Relaxed surfaces of CaLa2Te4 (I-42d)

Miller indices refer to the conventional cell with roughly a = 9.7 Å, c = 9.7 Å. A slab's termination, or an adsorbate's site, needn't be the most stable one. Unless it was free, the lattice is the bulk crystal's, which may come from another functional.

A (112) slab (6 Ca, 12 La and 24 Te atoms), relaxed in r2SCAN with the first 18 atoms held:
42
Lattice="8.4059 0 0 0 13.6583 0 0 0 27.317" pbc="T T F"
Te 5.174 1.681 11.533
Te 0.971 8.562 11.533
Te 3.751 10.977 11.802
Te 7.954 12.925 11.802
Te 2.163 5.096 12.389
Te 6.366 5.148 12.389
La 8.269 2.572 12.891
La 4.066 7.671 12.891
Te 2.364 0.734 13.823
Te 6.567 9.51 13.823
La 1.231 11.086 13.873
La 5.434 12.816 13.873
Ca 4.036 3.415 14.378
Ca 8.239 6.829 14.378
Te 6.519 1.733 15.515
Te 2.316 8.511 15.515
Te 0.893 4.148 15.784
Te 5.096 6.095 15.784
Te 6.334 3.703 7.936
Te 2.131 6.541 7.936
Te 0.678 11.826 8.359
Te 4.881 12.076 8.359
La 6.987 0.709 8.983
La 2.784 9.535 8.983
Te 1.183 2.572 9.823
La 4.004 4.552 9.761
La 8.207 5.692 9.761
Te 5.386 7.672 9.823
Ca 6.893 10.406 10.225
Ca 2.69 13.496 10.225
Te 7.833 11.837 16.809
Te 3.63 12.065 16.809
La 1.318 1.035 16.906
La 5.521 9.209 16.906
La 6.775 4.226 17.776
La 2.572 6.017 17.776
Ca 5.741 0.332 18.119
Ca 1.538 9.912 18.119
Te 3.797 2.918 18.207
Te 8 7.326 18.207
Te 8.039 1.897 19.449
Te 3.836 8.347 19.449

A (100) slab (6 Ca, 12 La and 24 Te atoms), relaxed in r2SCAN:
42
Lattice="9.6579 0 0 0 9.8024 0 0 0 30.1268" pbc="T T F"
Ca 4.264 2.525 8.269
Te 1.41 3.343 8.33
Te 3.551 9.313 8.439
Te 5.468 5.333 9.332
La 2.384 6.301 9.332
Te 8.965 6.869 9.601
La 6.176 8.51 10.241
La 8.434 3.767 10.256
Te 8.93 0.589 10.89
Te 5.586 1.895 10.931
La 2.365 1.178 11.355
Te 1.8 4.344 11.96
Te 3.126 7.898 11.991
Ca 4.864 4.833 12.615
Ca 0.008 7.413 12.66
Te 7.964 4.39 13.348
Te 6.577 7.873 13.346
La 7.3 1.231 13.825
Te 0.75 0.523 14.39
Te 4.178 1.925 14.394
La 1.294 3.676 15.063
La 3.654 8.577 15.063
Te 4.178 5.427 15.733
Te 0.75 6.829 15.737
La 7.3 6.121 16.302
Te 7.964 2.962 16.779
Te 6.577 9.281 16.78
Ca 4.864 2.518 17.512
Ca 0.008 9.741 17.467
Te 3.126 9.256 18.136
Te 1.8 3.008 18.167
La 2.365 6.173 18.772
Te 5.586 5.457 19.196
Te 8.93 6.763 19.237
La 8.434 3.584 19.871
La 6.176 8.644 19.886
Te 8.965 0.482 20.526
La 2.384 1.051 20.794
Te 5.468 2.019 20.795
Te 3.551 7.841 21.688
Te 1.41 4.009 21.797
Ca 4.264 4.827 21.858

A (211) slab (6 Ca, 12 La and 24 Te atoms), relaxed in r2SCAN with the first 16 atoms held:
42
Lattice="8.4059 0 0 0.1673 13.7599 0 0 0 27.4695" pbc="T T F"
Te 1.671 4.967 11.745
Te 5.922 6.932 11.772
Te 3.385 12.826 12.336
Te 7.588 12.8 12.291
Ca 1.345 1.627 12.809
La 5.662 10.216 12.802
Te 7.268 3.449 13.704
Te 3.142 8.364 13.736
La 4.173 5.07 13.803
Ca 8.406 6.779 13.797
La 5.518 0.755 14.278
La 1.459 11.074 14.304
Te 3.017 2.476 15.411
Te 7.345 9.33 15.426
Te 0.207 0.018 15.725
Te 4.529 11.813 15.697
Te 3.392 0.404 7.889
Te 4.819 5.591 8.333
Te 0.644 5.968 8.296
La 2.638 3.36 8.924
Ca 6.815 8.006 9.001
Te 8.421 1.489 9.612
Te 4.581 10.276 9.571
La 1.745 12.356 9.776
Ca 5.638 13.683 10.027
La 2.884 7.534 10.24
La 7.08 4.278 10.405
Te 0.419 9.554 10.897
Te 4.463 2.549 11.45
Te 5.972 5.998 16.166
Te 1.907 5.972 16.625
Ca 4.045 8.679 16.803
La 8.373 3.241 17.082
Ca 2.926 13.735 17.606
La 7.1 11.78 17.665
Te 5.801 1.168 17.791
Te 1.584 10.45 17.84
La 4.25 3.944 18.16
La 7.892 7.541 18.185
Te 5.728 9.506 19.298
Te 1.873 2.291 19.386
Te 6.982 4.848 19.58

A (001) slab (12 Ca, 24 La and 48 Te atoms), relaxed in r2SCAN with the first 38 atoms held:
84
Lattice="9.6579 0 0 0 19.3158 0 0 0 30.3436" pbc="T T F"
Te 7.914 4.122 12.197
Te 1.744 5.536 12.197
Te 7.914 13.78 12.197
Te 1.744 15.194 12.197
Ca 4.829 4.829 12.721
Ca 4.829 14.487 12.721
Te 4.122 1.744 13.245
Te 5.536 7.914 13.245
Te 4.122 11.402 13.245
Te 5.536 17.571 13.245
La 7.243 1.223 13.946
La 2.414 8.435 13.946
La 7.243 10.881 13.946
La 2.414 18.092 13.946
Te 0.707 1.744 14.648
Te 8.951 7.914 14.648
Te 0.707 11.402 14.648
Te 8.951 17.571 14.648
Ca 0 4.829 15.172
Ca 0 14.487 15.172
Te 6.573 4.122 15.696
Te 3.085 5.536 15.696
Te 6.573 13.78 15.696
Te 3.085 15.194 15.696
La 3.606 2.414 16.397
La 6.052 7.243 16.397
La 3.606 12.072 16.397
La 6.052 16.901 16.397
Te 6.573 0.707 17.098
Te 3.085 8.951 17.098
Te 6.573 10.365 17.098
Te 3.085 18.609 17.098
Ca 0 0 17.622
Ca 0 9.658 17.622
Te 0.707 3.085 18.146
Te 8.951 6.573 18.146
Te 0.707 12.742 18.146
Te 8.951 16.231 18.146
Te 0.511 2.973 8.29
Te 9.143 16.341 8.288
Ca 0 0.001 8.423
Te 9.111 6.566 8.404
Te 0.547 12.755 8.4
La 7.227 4.043 9.168
La 2.403 5.735 9.17
La 7.252 13.577 9.17
La 2.432 15.276 9.168
Te 4.171 2.978 9.608
Te 5.443 6.698 9.617
Te 4.213 12.617 9.625
Te 5.486 16.335 9.622
Ca 4.825 0.011 10.626
Ca 4.831 9.648 10.633
Te 7.813 0.717 10.724
Te 1.834 8.882 10.729
Te 7.824 10.438 10.731
Te 1.843 18.593 10.724
La 1.202 11.928 11.346
La 1.251 2.422 11.445
La 8.454 7.38 11.356
La 8.405 16.899 11.435
La 7.215 13.199 18.892
La 2.441 15.758 18.896
La 7.141 3.66 18.989
La 2.518 6.014 18.982
Te 4.07 3.012 19.59
Te 5.589 6.643 19.6
Te 4.099 12.629 19.637
Te 5.555 16.349 19.629
Ca 4.828 0.075 19.72
Ca 4.831 9.583 19.711
Te 7.809 0.597 20.729
Te 1.849 9.06 20.734
Te 7.779 10.327 20.73
Te 1.878 18.647 20.721
La 0.867 2.501 21.189
La 8.793 7.159 21.189
La 0.812 11.991 21.173
La 8.846 16.982 21.172
Te 1.781 5.416 21.945
Ca 4.829 14.489 21.914
Te 7.883 4.239 21.952
Te 7.829 14.015 22.045
Te 1.828 14.963 22.049

A (213) slab (8 Ca, 16 La and 32 Te atoms), relaxed in r2SCAN with the first 27 atoms held:
56
Lattice="8.4059 0 0 -2.8577 20.8708 0 0 0 27.5732" pbc="T T F"
Te 2.364 16.301 11.758
Ca 4.036 19.038 11.791
Te 5.174 3.387 11.936
Te 2.163 6.902 12.124
Te 6.366 6.953 12.114
La 4.066 9.526 12.126
La 5.434 14.763 12.108
La 1.231 13.065 12.439
Te 7.954 1.067 12.66
Te 6.567 11.509 12.69
Te 0.893 20.027 13.032
La -0.137 4.52 13.099
Te -1.887 17.605 13.229
Ca -0.167 8.983 13.746
Te 2.364 2.893 14.364
Ca 4.036 5.631 14.397
Te 2.316 10.85 14.542
La 5.434 1.356 14.714
Te -0.695 14.365 14.73
Te 3.508 14.416 14.72
La 1.208 16.989 14.732
La -1.626 20.529 15.044
Te 5.096 8.531 15.266
Te 3.709 18.972 15.296
Te 0.893 6.619 15.637
La 5.411 11.984 15.704
Te 6.519 4.197 15.835
Te 6.401 4.679 8.052
Te 5.263 8.717 9.053
Te -2.203 20.127 9.526
Te 2.046 20.4 9.481
La 7.025 1.897 9.646
La -0.28 7.16 9.6
Ca 6.603 11.57 9.63
Te 1.243 3.984 9.987
La 4.208 5.665 9.954
Te -0.668 14.634 10.026
Te 0.843 10.035 10.507
Te 3.725 12.547 10.529
La -0.026 18.108 10.518
Ca 2.647 1.328 11.046
Ca 5.389 16.509 16.145
Ca 1.572 13.077 16.869
Te -0.6 18.305 17.102
La 2.528 8.947 17.196
La 1.229 3.724 17.336
Te -0.425 10.289 17.306
Te 7.624 0.943 17.491
Te 3.502 1.207 17.588
La 6.756 7.091 17.572
Te 2.672 16.25 17.929
La 2.326 19.349 18.013
Te 3.764 5.879 18.177
Te 3.815 11.565 18.369
Ca 5.655 3.282 18.585
Te -0.449 5.062 19.649
